Relaxed structures from a DFT study of these cases:
- an In vacancy with added H near the interface of amorphous Al2O3 on amorphous In3GaZn2O8
- an In vacancy near the interface of amorphous Al2O3 on amorphous In3GaZn2O8

They can include metastable forms and reference structures, such as a clean host or a free molecule. Learned potentials proposed many of the starting structures, and made any amorphous part.

A periodic cell (Al52Ga10HIn29O158Zn20, charge +2), relaxed in r2SCAN:
270
Lattice="11 0 0 0 11 0 0 0 26.1985" pbc="T T T"
O 7.532 9.498 0.248
O 0.323 10.08 0.217
In 8.243 3.548 0.399
O 5.538 7.17 0.631
In 2.552 3.772 0.653
Zn 6.94 0.265 0.819
Zn 3.591 0.366 0.783
O 9.214 5.207 1.04
Ga 5.723 5.285 1.069
In 3.465 7.476 1.128
In 9.392 9.132 1.064
O 5.968 3.225 1.167
O 1.313 7.751 1.178
O 3.844 5.239 1.445
In 0.084 6.049 1.422
Zn 0.049 2.466 1.626
O 9.183 2.267 1.715
O 3.265 9.701 1.753
O 3.283 2.067 1.929
Zn 1.33 9.729 1.964
O 1.03 4.017 2.293
O 5.839 0.158 2.435
O 9.435 7.526 2.405
O 8.83 10.562 2.542
O 0.86 0.821 2.554
Zn 8.44 5.777 2.729
In 5.319 2.163 2.809
O 6.509 5.647 2.791
O 3.924 7.288 3.199
Zn 4.072 5.204 3.442
Ga 10.307 0.14 3.461
Ga 2.319 1.576 3.482
Zn 8.851 2.779 3.519
O 0.556 6.541 3.644
O 0.211 9.477 3.632
In 4.253 9.493 3.591
O 7.152 2.023 3.965
O 9.417 4.541 4.047
Ga 10.184 7.769 4.106
In 7.238 10.733 4.107
O 4.681 3.55 4.245
O 6.124 8.964 4.228
O 3.526 0.411 4.299
In 0.623 4.467 4.344
Zn 2.302 7.148 4.326
O 10.057 1.548 4.582
In 6.352 6.92 4.563
O 1.747 2.602 4.912
O 2.619 5.307 4.864
O 8.507 7.143 4.99
O 2.886 8.782 5.234
Zn 1.119 9.548 5.375
O 8.82 10.194 5.52
In 6.292 2.939 5.643
O 6.804 5.053 5.794
O 10.811 8.127 5.914
O 6.311 0.524 5.959
Zn 4.274 0.551 6.064
In 8.926 5.053 6.068
In 3.132 3.893 6.213
O 5.007 6.971 6.192
In 9.151 1.06 6.397
O 0.077 4.858 6.365
Zn 1.122 1.617 6.527
O 4.529 2.4 6.671
O 8.1 2.968 6.783
In 8.833 8.43 6.767
O 1.128 10.691 6.887
Zn 0.356 6.601 7.084
In 3.824 8.328 7.117
Zn 5.715 5.599 7.329
O 10.542 1.988 7.568
O 9.308 6.474 7.675
O 4.285 10.363 7.69
O 2.121 2.804 7.753
O 1.749 7.803 7.909
O 7.105 8.766 7.852
In 6.417 10.77 7.917
O 4.14 4.717 8.127
Ga 0.917 9.498 8.236
O 8.389 0.443 8.338
In 4.04 2.6 8.74
In 7.985 2.511 8.837
O 10.166 9.209 8.857
O 6.024 1.736 8.995
In 0.399 3.099 9.054
O 6.539 5.734 9.109
Zn 8.588 5.607 9.247
O 4.359 8.046 9.215
In 6.521 7.85 9.628
O 9.352 3.871 9.687
Zn 2.219 7.512 9.86
O 1.794 9.723 9.87
In 3.93 10.075 9.953
In 9.425 0.001 10.096
O 3.356 1.129 10.093
O 6.144 9.999 10.139
In 4.617 5.403 10.173
O 10.852 1.437 10.39
O 1.852 3.691 10.394
O 8.485 7.209 10.444
Ga 10.131 8.04 10.363
Zn 1.516 0.543 10.622
O 0.455 6.859 10.599
O 4.672 3.381 10.75
O 8.016 1.552 10.891
H 6.605 10.454 10.855
Zn 6.028 1.948 11.021
O 3.074 6.36 11.088
O 6.014 6.674 11.516
O 9.904 9.52 11.549
Ga 3.037 2.709 11.563
In 1.445 5.287 11.826
In 9.297 2.882 11.863
O 3.733 9.746 12.074
Zn 8.015 6.338 12.165
O 2.092 1.256 12.354
O 10.852 4.034 12.448
O 7.973 4.474 12.546
O 5.323 7.437 12.531
O 5.418 1.262 12.708
O 6.169 8.56 12.759
O 2.871 4.002 12.864
Zn 5.241 10.368 13.087
O 10.025 1.385 13.311
Ga 9.932 8.994 13.318
In 2.289 9.66 13.422
O 8.714 7.598 13.492
Ga 0.835 1.496 13.63
O 0.661 8.369 13.698
O 0.99 5.688 14.069
Ga 5.941 2.109 14.23
Al 10.995 4.264 14.175
O 5.729 3.945 14.252
Al 7.583 4.247 14.261
Zn 3.887 4.491 14.3
O 7.746 2.448 14.503
O 1.253 10.974 14.6
In 7.173 8.454 14.654
O 6.327 10.388 14.702
O 0.919 2.901 14.779
O 9.407 9.919 14.845
O 9.443 4.556 14.975
Al 0.738 7.125 14.972
In 9.171 1.088 15.237
O 7.298 5.789 15.302
O 3.054 9.248 15.427
O 4.04 5.872 15.76
O 5.258 1.577 15.915
O 10.206 7.28 15.865
Al 8.98 5.987 15.954
O 5.594 7.719 15.971
Al 3.663 7.679 16.106
O 1.948 6.951 16.212
Al 1.882 10.485 16.23
Al 6.147 0.068 16.31
O 3.028 3.574 16.27
Al 5.776 5.869 16.331
Al 9.77 8.98 16.351
Al 1.241 2.649 16.547
O 10.393 2.069 16.726
Al 2.331 5.209 16.654
O 8.082 8.474 16.658
O 7.831 0.398 16.792
O 2.108 1.133 16.823
Al 4.541 2.889 16.937
O 0.33 9.701 16.905
O 0.633 4.361 16.997
O 5.73 4.219 17.164
Al 9.762 3.587 17.415
O 5.471 9.853 17.401
O 8.869 5.163 17.507
Al 6.54 8.287 17.527
O 8.021 2.896 17.845
O 3.849 7.788 17.928
O 6.601 6.429 17.95
Al 7.242 4.478 18.111
O 2.622 10.221 18.091
Al 7.912 1.234 18.356
O 4.222 2.059 18.436
O 2.539 5.343 18.41
Al 4.121 9.442 18.446
Al 0.839 9.638 18.648
Al 2.554 1.143 18.672
O 1.434 2.606 18.705
Al 2.686 6.971 19.004
Al 1.103 4.406 19.08
O 6.465 0.61 19.169
O 10.212 3.521 19.184
O 1.326 8.035 19.173
O 10.143 9.13 19.237
O 6.801 8.57 19.271
O 9.342 0.891 19.351
O 0.031 5.792 19.433
O 0.85 0.24 19.494
Al 10.898 1.864 19.494
Al 7.193 6.825 19.706
O 7.486 4.79 19.859
Al 10.648 7.476 19.912
Al 5.08 1.58 19.963
Al 9.425 5.074 19.964
O 8.911 6.848 20.025
O 4.52 9.387 20.19
O 3.362 0.883 20.349
Al 6.371 10.021 20.34
Al 9.455 10.366 20.264
O 3.417 6.804 20.58
O 1.83 4.331 20.878
O 5.912 6.426 20.885
O 5.904 2.874 20.962
O 7.963 10.248 21.098
O 0.459 1.925 21.222
Al 6.106 4.671 21.34
Al 0.956 0.216 21.447
O 5.554 0.411 21.397
Al 4.814 7.787 21.36
O 2.076 9.855 21.538
Al 3.785 10.529 21.507
O 9.82 4.668 21.635
O 0.132 7.466 21.624
Al 2.918 5.515 21.665
O 10.42 10.42 21.711
O 6.157 8.828 21.992
Al 1.35 3.121 22.081
O 4.338 4.597 22.216
Al 6.487 1.723 22.317
Al 1.681 8.186 22.404
Al 0.081 5.791 22.537
O 3.593 8.302 22.611
O 8.151 2.316 22.697
Al 7.542 9.609 22.694
O 7.16 4.881 22.835
O 1.855 6.324 22.813
O 2.741 2.431 22.995
Al 8.796 4.119 22.984
O 0.614 4.065 23.328
O 3.96 10.947 23.307
O 0.989 0.447 23.414
Al 10.445 10.037 23.425
Al 4.112 3.422 23.526
O 8.972 8.931 23.484
O 7.005 0.114 23.59
O 5.562 2.42 23.696
O 9.784 5.909 23.774
Al 2.618 0.882 23.887
O 0.729 8.836 23.869
O 4.976 6.462 24.062
Al 6.519 5.783 24.244
Al 4.102 7.921 24.241
Al 8.513 1.522 24.273
Al 9.212 7.403 24.429
Al 5.384 10.822 24.374
O 9.813 0.347 24.57
O 9.319 3.381 24.609
O 5.339 9.117 24.84
O 7.515 7.14 24.852
Al 0.051 3.863 24.966
O 3.973 3.409 25.307
Al 0.5 0.623 25.383
O 2.776 8.045 25.371
O 2.317 0.621 25.561
Al 5.658 2.613 25.604
O 6.555 4.623 25.583
Al 0.987 8.42 25.635
O 7.434 1.811 25.668
O 5.158 0.792 25.847
O 10.238 7.773 25.809
Al 6.507 8.229 25.844
O 0.441 2.35 25.868
O 0.989 4.971 25.974

A periodic cell (Al52Ga10HIn29O158Zn20, charge +1, net moment 1 μB), relaxed in r2SCAN:
270
Lattice="11 0 0 0 11 0 0 0 26.1985" pbc="T T T"
O 7.527 9.493 0.243
O 0.325 10.079 0.209
In 8.244 3.539 0.39
O 5.545 7.166 0.643
In 2.545 3.769 0.658
Zn 6.945 0.26 0.836
Zn 3.589 0.371 0.785
O 9.202 5.206 1.036
Ga 5.72 5.275 1.073
In 3.466 7.479 1.116
In 9.389 9.139 1.063
O 5.955 3.214 1.175
O 1.315 7.749 1.167
O 3.84 5.24 1.441
In 0.072 6.053 1.413
Zn 0.041 2.441 1.632
O 9.171 2.267 1.718
O 3.261 9.705 1.748
O 3.275 2.067 1.936
Zn 1.325 9.734 1.961
O 1.02 3.999 2.288
O 5.841 0.163 2.442
O 9.424 7.526 2.393
O 8.823 10.569 2.536
O 0.852 0.805 2.572
Zn 8.433 5.773 2.729
In 5.304 2.164 2.829
O 6.5 5.645 2.801
O 3.913 7.302 3.187
Zn 4.083 5.231 3.439
Ga 10.288 0.119 3.494
Ga 2.312 1.567 3.489
Zn 8.841 2.778 3.524
O 0.547 6.537 3.617
O 0.207 9.463 3.624
In 4.251 9.496 3.584
O 7.136 2.032 3.976
O 9.41 4.542 4.044
Ga 10.178 7.763 4.093
In 7.236 10.745 4.13
O 6.125 8.972 4.22
O 3.568 0.434 4.285
O 4.691 3.583 4.255
In 0.621 4.47 4.334
Zn 2.286 7.159 4.308
O 10.057 1.561 4.58
In 6.362 6.931 4.575
O 2.611 5.318 4.839
O 1.747 2.604 4.913
O 8.509 7.146 4.976
O 2.86 8.798 5.214
Zn 1.095 9.553 5.388
O 8.879 10.202 5.471
In 6.306 2.958 5.665
O 6.814 5.083 5.842
O 10.809 8.113 5.899
O 6.37 0.521 6.009
Zn 4.333 0.528 6.054
In 8.944 5.049 6.075
In 3.152 3.896 6.172
O 4.983 6.983 6.169
O 0.088 4.893 6.345
In 9.184 1.054 6.408
Zn 1.119 1.656 6.559
O 4.53 2.389 6.64
O 8.126 2.984 6.754
In 8.848 8.44 6.754
O 1.025 10.722 6.88
Zn 0.367 6.616 7.102
In 3.792 8.33 7.108
Zn 5.76 5.702 7.367
O 10.525 2.102 7.565
O 4.274 10.35 7.644
O 9.293 6.476 7.677
O 2.135 2.847 7.751
O 7.11 8.758 7.786
O 1.729 7.826 7.918
O 4.172 4.733 8.046
In 6.431 10.775 8.004
O 8.436 0.451 8.334
Ga 0.917 9.529 8.252
In 4.074 2.611 8.704
In 8.075 2.534 8.813
O 6.082 1.819 8.94
O 10.175 9.221 8.878
In 0.432 3.138 9.088
O 6.453 5.902 9.239
O 4.299 7.983 9.194
Zn 8.541 5.664 9.262
In 6.501 8.029 9.645
O 9.362 3.946 9.687
O 1.848 9.755 9.849
Zn 2.283 7.647 9.946
In 4.01 10.129 9.931
O 3.381 1.173 10.043
In 4.474 5.447 10.046
In 9.393 0.027 10.149
O 6.13 10.078 10.108
O 10.89 1.438 10.356
O 1.892 3.865 10.369
Ga 10.169 8.084 10.391
O 8.518 7.24 10.467
Zn 1.573 0.55 10.653
O 4.681 3.441 10.689
O 0.529 6.942 10.653
O 8.06 1.618 10.861
Zn 6.035 1.838 10.926
O 3.175 6.479 11.221
Ga 3.065 2.831 11.539
O 9.948 9.563 11.569
In 9.315 2.902 11.866
In 1.464 5.38 11.882
O 6.234 7.297 11.851
O 3.743 9.845 12.032
Zn 8.214 6.344 12.186
O 2.115 1.419 12.296
O 10.86 4.061 12.421
O 7.994 4.528 12.557
O 5.441 1.346 12.665
O 6.011 8.25 12.736
O 2.926 4.112 12.862
Zn 5.31 10.441 12.896
H 3.704 7.038 13.2
O 10.065 1.384 13.299
Ga 9.983 9.079 13.35
O 8.702 7.713 13.455
Ga 0.893 1.447 13.614
In 2.489 9.419 13.562
O 0.644 8.374 13.748
O 3.461 7.557 13.979
O 0.941 5.681 14.051
Ga 5.943 2.168 14.19
Al 10.998 4.234 14.157
O 5.75 3.996 14.266
Al 7.607 4.271 14.27
Zn 3.888 4.518 14.356
O 7.76 2.463 14.454
O 1.359 10.927 14.527
O 6.284 10.27 14.577
In 7.155 8.36 14.671
O 0.932 2.88 14.758
O 9.432 9.959 14.881
O 9.455 4.541 14.978
Al 0.753 7.106 14.983
In 9.181 1.105 15.218
O 7.332 5.791 15.333
O 3.079 9.347 15.662
O 5.253 1.545 15.842
O 4.059 5.763 15.899
O 10.201 7.269 15.874
Al 3.657 7.622 15.877
Al 9.014 5.953 15.996
O 5.617 7.659 15.969
Al 6.12 0.005 16.191
O 1.941 6.889 16.232
Al 1.851 10.503 16.227
O 3.021 3.518 16.288
Al 5.787 5.826 16.386
Al 9.771 8.977 16.36
Al 1.246 2.638 16.526
O 7.779 0.399 16.719
O 10.398 2.051 16.708
Al 2.378 5.182 16.696
O 8.078 8.479 16.664
O 2.077 1.122 16.848
Al 4.552 2.834 16.925
O 0.319 9.713 16.926
O 0.643 4.321 17.032
O 5.764 4.148 17.183
Al 9.782 3.548 17.442
O 5.496 9.841 17.365
O 8.887 5.122 17.536
Al 6.524 8.263 17.522
O 8.042 2.854 17.845
O 3.87 7.754 17.871
O 6.619 6.388 17.968
Al 7.26 4.424 18.134
O 2.608 10.249 18.195
Al 7.894 1.183 18.314
O 4.23 2.002 18.421
O 2.553 5.303 18.449
Al 4.104 9.41 18.36
Al 2.551 1.12 18.694
Al 0.852 9.621 18.665
O 1.431 2.572 18.764
Al 2.715 6.964 18.954
Al 1.113 4.375 19.096
O 6.467 0.584 19.173
O 10.202 3.484 19.212
O 1.33 8.001 19.16
O 10.148 9.095 19.245
O 9.327 0.854 19.322
O 6.802 8.544 19.263
O 0.03 5.755 19.444
O 0.803 0.209 19.546
Al 10.886 1.835 19.525
Al 7.2 6.806 19.705
O 7.492 4.751 19.879
Al 10.66 7.445 19.905
Al 5.076 1.554 19.961
Al 9.427 5.046 19.975
O 8.915 6.819 20.029
O 4.521 9.382 20.148
Al 6.366 10.006 20.313
Al 9.462 10.342 20.257
O 3.35 0.901 20.386
O 3.418 6.795 20.557
O 1.828 4.315 20.897
O 5.914 6.41 20.881
O 5.891 2.859 20.96
O 7.962 10.22 21.082
O 0.433 1.909 21.261
Al 6.103 4.657 21.338
Al 4.807 7.785 21.314
O 5.555 0.392 21.396
Al 0.942 0.197 21.462
O 2.071 9.841 21.548
Al 3.782 10.513 21.489
Al 2.92 5.511 21.65
O 0.134 7.445 21.621
O 9.816 4.65 21.651
O 10.403 10.403 21.727
O 6.146 8.812 21.98
Al 1.349 3.104 22.093
O 4.338 4.591 22.217
Al 6.472 1.712 22.309
Al 1.681 8.169 22.397
Al 0.086 5.775 22.543
O 3.6 8.279 22.594
O 8.138 2.296 22.697
Al 7.534 9.591 22.676
O 7.155 4.864 22.84
O 1.863 6.313 22.81
O 2.739 2.418 23.007
Al 8.785 4.087 22.982
O 0.621 4.055 23.339
O 3.96 10.926 23.304
O 0.987 0.426 23.433
Al 10.43 10.012 23.433
Al 4.107 3.416 23.529
O 8.956 8.912 23.485
O 7.009 0.098 23.591
O 5.556 2.407 23.697
O 9.802 5.903 23.789
Al 2.623 0.864 23.887
O 0.72 8.815 23.865
O 4.966 6.436 24.097
Al 6.515 5.766 24.25
Al 4.104 7.906 24.225
Al 8.484 1.48 24.267
Al 9.211 7.39 24.434
Al 5.383 10.806 24.373
O 9.801 0.329 24.571
O 9.31 3.372 24.608
O 5.343 9.099 24.831
O 7.514 7.121 24.857
Al 0.04 3.859 24.968
O 3.971 3.403 25.312
Al 0.498 0.62 25.369
O 2.779 8.049 25.359
O 2.317 0.628 25.565
Al 5.651 2.601 25.611
O 6.555 4.607 25.59
Al 0.987 8.416 25.631
O 7.426 1.798 25.672
O 5.154 0.778 25.844
O 10.232 7.775 25.813
Al 6.508 8.217 25.843
O 0.425 2.342 25.871
O 0.981 4.966 25.977

A periodic cell (Al52Ga10HIn29O158Zn20, charge +1, net moment 1 μB), relaxed in r2SCAN:
270
Lattice="11 0 0 0 11 0 0 0 26.1985" pbc="T T T"
O 0.349 10.128 0.2
In 8.293 3.512 0.313
O 7.518 9.466 0.251
In 2.533 3.768 0.625
O 5.567 7.121 0.626
Zn 6.895 0.219 0.848
Zn 3.557 0.395 0.781
O 9.24 5.19 0.997
Ga 5.726 5.232 1.065
In 3.49 7.472 1.109
In 9.391 9.17 1.084
O 5.944 3.187 1.169
O 1.342 7.782 1.18
O 3.845 5.223 1.439
In 0.09 6.083 1.399
Zn 0.033 2.482 1.587
O 9.164 2.273 1.711
O 3.271 9.72 1.738
O 3.277 2.077 1.945
Zn 1.333 9.761 1.951
O 1.029 4.01 2.28
O 9.417 7.527 2.394
O 5.824 0.154 2.472
O 8.815 10.586 2.549
O 0.85 0.841 2.56
Zn 8.451 5.752 2.679
In 5.301 2.167 2.837
O 6.52 5.619 2.785
O 3.943 7.306 3.176
Zn 4.077 5.218 3.428
Ga 10.297 0.157 3.473
Ga 2.308 1.582 3.494
Zn 8.827 2.788 3.51
O 0.557 6.554 3.607
O 0.203 9.491 3.611
In 4.269 9.517 3.57
O 7.134 2.025 3.985
O 9.418 4.547 4.023
Ga 10.182 7.773 4.083
O 6.136 8.975 4.223
In 7.24 10.751 4.15
O 3.543 0.432 4.307
O 4.689 3.579 4.274
In 0.627 4.48 4.315
Zn 2.3 7.168 4.277
In 6.377 6.926 4.53
O 10.05 1.578 4.58
O 2.619 5.33 4.833
O 1.751 2.619 4.923
O 8.516 7.155 4.979
O 2.873 8.794 5.204
Zn 1.115 9.572 5.363
O 8.866 10.22 5.501
In 6.305 2.936 5.683
O 6.835 5.064 5.805
O 10.82 8.139 5.885
O 6.343 0.523 6.024
Zn 4.311 0.511 6.081
In 8.954 5.054 6.053
O 5.016 6.97 6.142
In 3.166 3.902 6.161
O 0.094 4.903 6.322
In 9.213 1.068 6.421
Zn 1.13 1.696 6.582
O 4.518 2.378 6.663
In 8.853 8.443 6.74
O 8.13 2.982 6.767
O 1.054 10.752 6.855
Zn 0.373 6.631 7.068
In 3.806 8.284 7.086
Zn 5.816 5.699 7.33
O 10.537 2.119 7.594
O 9.322 6.486 7.663
O 4.295 10.28 7.656
O 2.139 2.895 7.782
O 7.127 8.757 7.793
O 1.737 7.845 7.899
O 4.203 4.762 8.026
In 6.452 10.774 8.007
Ga 0.942 9.569 8.228
O 8.447 0.461 8.348
In 4.077 2.65 8.726
In 8.089 2.546 8.827
O 10.214 9.248 8.88
O 6.09 1.849 8.966
In 0.445 3.166 9.126
O 6.527 5.903 9.192
O 4.297 7.83 9.205
Zn 8.6 5.667 9.253
O 9.384 3.949 9.708
In 6.573 8.018 9.66
O 1.882 9.77 9.832
Zn 2.26 7.716 9.904
In 4.037 10.114 9.92
O 3.463 1.142 10.007
In 4.537 5.549 9.974
In 9.453 0.06 10.148
O 6.132 10.041 10.097
O 10.971 1.433 10.35
O 1.883 4.02 10.38
O 8.57 7.257 10.448
Ga 10.198 8.125 10.398
Zn 1.682 0.607 10.677
O 4.642 3.552 10.69
O 0.577 6.988 10.669
O 8.068 1.612 10.866
Zn 6.007 1.837 10.925
O 3.19 6.564 11.298
Ga 3.054 3.04 11.62
O 9.992 9.592 11.575
O 6.215 7.15 11.812
In 9.268 2.902 11.916
In 1.337 5.426 11.944
O 3.714 9.849 12.032
H 3.566 6.961 12.124
Zn 8.183 6.399 12.179
O 2.147 1.581 12.285
O 10.865 3.986 12.451
O 8.019 4.574 12.545
O 5.368 1.445 12.66
O 5.811 8.019 12.756
O 2.911 4.321 12.907
Zn 5.188 10.555 12.96
O 10.067 1.387 13.314
O 8.658 7.793 13.421
Ga 9.985 9.123 13.364
Ga 0.92 1.43 13.613
In 2.55 9.189 13.569
O 0.621 8.329 13.762
Zn 4.065 5.28 14.015
O 3.58 7.302 13.954
O 0.804 5.684 14.054
Ga 5.827 2.333 14.172
O 5.722 4.171 14.188
Al 10.966 4.179 14.196
Al 7.593 4.325 14.25
O 7.679 2.51 14.407
O 1.43 10.863 14.414
O 6.214 10.254 14.549
In 7.069 8.328 14.628
O 0.915 2.841 14.792
O 9.449 10.007 14.885
O 9.418 4.513 14.995
Al 0.689 7.083 15.025
In 9.125 1.153 15.208
O 7.332 5.819 15.348
O 3.062 9.284 15.645
O 5.205 1.583 15.79
O 10.146 7.267 15.901
Al 3.65 7.57 15.878
O 4.057 5.727 15.997
Al 8.998 5.925 16.027
O 5.597 7.64 15.983
Al 1.817 10.465 16.144
Al 6.067 0.029 16.151
O 1.921 6.836 16.213
Al 9.728 8.992 16.349
O 2.937 3.463 16.418
Al 5.785 5.804 16.421
Al 1.236 2.614 16.57
O 8.03 8.53 16.627
O 7.719 0.428 16.687
O 10.356 2.027 16.727
Al 2.396 5.138 16.697
O 2.021 1.054 16.827
Al 4.503 2.837 16.921
O 0.312 9.675 16.894
O 0.572 4.299 17.066
O 5.765 4.115 17.191
O 5.465 9.856 17.342
Al 9.776 3.532 17.473
Al 6.506 8.277 17.504
O 8.865 5.099 17.562
O 8.034 2.829 17.876
O 3.854 7.745 17.874
O 6.617 6.378 17.977
Al 7.251 4.389 18.155
O 2.596 10.215 18.206
Al 7.874 1.155 18.309
O 4.219 1.933 18.392
Al 4.097 9.398 18.361
O 2.513 5.296 18.454
Al 0.842 9.594 18.637
Al 2.529 1.07 18.668
O 1.403 2.53 18.74
Al 2.699 6.952 18.946
Al 1.084 4.354 19.084
O 6.463 0.55 19.192
O 1.306 7.975 19.152
O 6.794 8.543 19.248
O 10.132 9.069 19.23
O 9.307 0.819 19.318
O 10.182 3.46 19.255
O 0.782 0.175 19.54
Al 10.868 1.803 19.519
O 0.005 5.726 19.489
Al 7.19 6.808 19.695
Al 5.049 1.512 19.935
O 7.48 4.721 19.899
Al 10.649 7.426 19.914
Al 9.406 5.031 20.021
O 8.897 6.807 20.052
O 4.52 9.363 20.152
Al 6.365 9.982 20.323
Al 9.457 10.312 20.256
O 3.336 0.867 20.38
O 3.419 6.78 20.541
O 5.86 2.836 20.926
O 1.835 4.277 20.869
O 5.908 6.394 20.87
O 7.962 10.186 21.097
O 0.428 1.882 21.255
Al 6.083 4.644 21.314
Al 4.8 7.764 21.303
Al 0.936 0.171 21.445
O 5.538 0.362 21.412
Al 3.768 10.48 21.495
Al 2.922 5.48 21.614
O 0.135 7.428 21.629
O 2.063 9.817 21.554
O 9.755 4.663 21.725
O 10.401 10.376 21.726
O 6.151 8.773 21.973
Al 1.365 3.073 22.074
O 4.338 4.566 22.197
Al 6.408 1.71 22.262
Al 1.688 8.145 22.398
Al 0.123 5.76 22.561
O 3.611 8.27 22.591
O 8.101 2.162 22.686
Al 7.552 9.509 22.674
O 7.138 4.787 22.821
O 1.901 6.302 22.783
Al 8.703 3.892 22.917
O 2.758 2.383 22.976
O 0.672 4.05 23.306
O 3.943 10.891 23.323
O 0.974 0.411 23.441
Al 10.457 9.989 23.435
Al 4.104 3.399 23.517
O 8.986 8.867 23.486
O 7.014 10.99 23.641
O 5.55 2.373 23.685
Al 2.612 0.856 23.886
O 0.742 8.797 23.874
O 10.079 5.951 23.966
O 5 6.403 24.076
Al 8.339 1.241 24.236
Al 6.544 5.719 24.237
Al 4.114 7.859 24.215
Al 5.361 10.747 24.387
Al 9.279 7.377 24.478
O 9.781 0.287 24.566
O 9.277 3.474 24.558
O 7.562 7.07 24.84
O 5.353 9.044 24.831
Al 10.981 4.039 24.91
O 3.978 3.394 25.297
Al 0.466 0.692 25.355
O 2.798 8.033 25.358
O 2.293 0.73 25.572
Al 5.65 2.583 25.609
O 6.56 4.562 25.578
Al 1.008 8.443 25.643
O 7.416 1.757 25.662
O 5.145 0.747 25.843
O 0.353 2.432 25.82
Al 6.536 8.167 25.827
O 10.244 7.833 25.872
O 1.025 5.018 25.974
